Relaxed surfaces of IrSn2Si (P21/c)

Miller indices refer to the conventional cell with roughly a = 8.7 Å, b = 5.9 Å, c = 6.5 Å, beta = 104.0°. A slab's termination, or an adsorbate's site, needn't be the most stable one. Unless it was free, the lattice is the bulk crystal's, which may come from another functional.

A (100) slab (4 Ir, 4 Si and 8 Sn atoms), relaxed in RPBE:
16
Lattice="5.9884 0 0 0 6.6061 0 0 0 20.1865" pbc="T T F"
Sn 4.052 2.625 7.003
Sn 4.93 5.928 7.003
Sn 1.038 1.666 7.546
Sn 1.956 4.969 7.546
Ir 3.15 0.532 8.86
Ir 5.832 3.835 8.86
Si 4.878 1.866 9.848
Si 4.104 5.169 9.848
Si 1.11 0.573 10.338
Si 1.884 3.876 10.338
Ir 2.838 1.907 11.326
Ir 0.156 5.21 11.326
Sn 4.95 0.773 12.641
Sn 4.032 4.076 12.641
Sn 1.058 3.117 13.183
Sn 1.936 6.42 13.183

A (100) slab with C added as an adsorbate (1 C, 8 Ir, 8 Si and 16 Sn atoms), relaxed in RPBE with the first 16 atoms held:
33
Lattice="5.9884 6.6061 0 -5.9884 6.6061 0 0 0 20.1865" pbc="T T F"
Sn -1.936 2.625 5.753
Sn -1.058 5.928 5.753
Sn 4.93 5.928 5.753
Sn -1.936 9.231 5.753
Sn 1.038 1.666 6.296
Sn -4.032 4.969 6.296
Sn 1.956 4.969 6.296
Sn 1.038 8.272 6.296
Ir -0.156 3.835 7.61
Ir -2.838 7.139 7.61
Ir 3.15 7.139 7.61
Ir -0.156 10.442 7.61
Si -1.11 1.866 8.598
Si -1.884 5.169 8.598
Si 4.104 5.169 8.598
Si -1.11 8.472 8.598
Si -4.913 7.154 9.034
Si 1.83 3.847 9.135
Si 1.128 7.214 9.078
Si 1.93 10.446 9.085
Ir 0.169 11.785 10.031
Ir 0.154 5.262 10.065
Ir -3.158 8.463 10.056
Ir 2.886 8.486 10.118
Sn -1.743 3.921 11.397
Sn 5.068 7.364 11.392
Sn -1.853 10.615 11.381
Sn -0.987 7.352 11.579
Sn 2.065 6.255 11.844
Sn -4.032 5.819 11.943
C -3.112 7.804 12.031
Sn 1.07 9.489 12.01
Sn 1.294 2.782 12.404

A (100) slab with C added as an adsorbate (1 C, 8 Ir, 8 Si and 16 Sn atoms), relaxed in RPBE with the first 16 atoms held:
33
Lattice="5.9884 6.6061 0 -5.9884 6.6061 0 0 0 20.1865" pbc="T T F"
Sn -1.936 2.625 5.753
Sn -1.058 5.928 5.753
Sn 4.93 5.928 5.753
Sn -1.936 9.231 5.753
Sn 1.038 1.666 6.296
Sn -4.032 4.969 6.296
Sn 1.956 4.969 6.296
Sn 1.038 8.272 6.296
Ir -0.156 3.835 7.61
Ir -2.838 7.139 7.61
Ir 3.15 7.139 7.61
Ir -0.156 10.442 7.61
Si -1.11 1.866 8.598
Si -1.884 5.169 8.598
Si 4.104 5.169 8.598
Si -1.11 8.472 8.598
Si 1.903 3.899 9.022
Si -4.894 7.179 9.027
Si 1.134 7.156 9.107
Si 1.847 10.435 9.092
Ir -3.136 8.54 10.031
Ir 0.169 5.177 10.14
Ir 2.848 8.523 10.122
Ir 0.135 11.821 10.074
Sn -1.977 4.064 11.387
Sn 4.831 7.233 11.421
Sn -1.045 7.389 11.354
Sn -1.878 10.611 11.524
Sn -4.003 6.423 11.746
Sn 1.12 3.146 11.782
Sn 1.862 6.482 12.052
Sn 1.056 9.729 12.066
C 0.518 1.257 12.635

A (100) slab (8 Ir, 8 Si and 16 Sn atoms), relaxed in RPBE with the first 16 atoms held:
32
Lattice="5.9884 6.6061 0 -5.9884 6.6061 0 0 0 20.1865" pbc="T T F"
Sn -1.936 2.625 5.753
Sn -1.058 5.928 5.753
Sn 4.93 5.928 5.753
Sn -1.936 9.231 5.753
Sn 1.038 1.666 6.296
Sn -4.032 4.969 6.296
Sn 1.956 4.969 6.296
Sn 1.038 8.272 6.296
Ir -0.156 3.835 7.61
Ir -2.838 7.139 7.61
Ir 3.15 7.139 7.61
Ir -0.156 10.442 7.61
Si -1.11 1.866 8.598
Si -1.884 5.169 8.598
Si 4.104 5.169 8.598
Si -1.11 8.472 8.598
Si 1.883 3.863 9.084
Si -4.876 7.159 9.087
Si 1.113 7.156 9.088
Si 1.885 10.462 9.083
Ir 0.158 5.193 10.085
Ir -3.157 8.5 10.083
Ir 2.832 8.494 10.085
Ir 0.162 11.799 10.081
Sn -1.974 4.07 11.365
Sn -1.04 7.365 11.371
Sn 4.946 7.36 11.381
Sn -1.976 10.685 11.363
Sn 1.046 3.101 11.921
Sn -4.055 6.41 11.938
Sn 1.045 9.708 11.919
Sn 1.929 6.411 11.951

A (100) slab with CH3 added as an adsorbate (1 C, 3 H, 8 Ir, 8 Si and 16 Sn atoms), relaxed in RPBE with the first 16 atoms held:
36
Lattice="5.9884 6.6061 0 -5.9884 6.6061 0 0 0 20.1865" pbc="T T F"
Sn -1.936 2.625 5.753
Sn -1.058 5.928 5.753
Sn 4.93 5.928 5.753
Sn -1.936 9.231 5.753
Sn 1.038 1.666 6.296
Sn -4.032 4.969 6.296
Sn 1.956 4.969 6.296
Sn 1.038 8.272 6.296
Ir -0.156 3.835 7.61
Ir -2.838 7.139 7.61
Ir 3.15 7.139 7.61
Ir -0.156 10.442 7.61
Si -1.11 1.866 8.598
Si -1.884 5.169 8.598
Si 4.104 5.169 8.598
Si -1.11 8.472 8.598
Si 1.918 10.472 9.049
Si 1.869 3.85 9.06
Si -4.902 7.137 9.087
Si 1.13 7.144 9.076
Ir 0.164 5.197 10.081
Ir -3.177 8.498 10.062
Ir 2.814 8.504 10.123
Ir 0.189 11.755 10.125
Sn -1.978 4.087 11.345
Sn -1.072 7.35 11.346
Sn -2.008 10.666 11.339
Sn 4.92 7.325 11.369
Sn 0.902 9.581 11.795
Sn 1 3.057 11.876
Sn -4.041 6.421 11.913
Sn 1.913 6.373 11.967
C 1.256 9.877 13.976
H 2.243 9.484 14.244
H 1.19 10.94 14.236
H 0.475 9.314 14.502
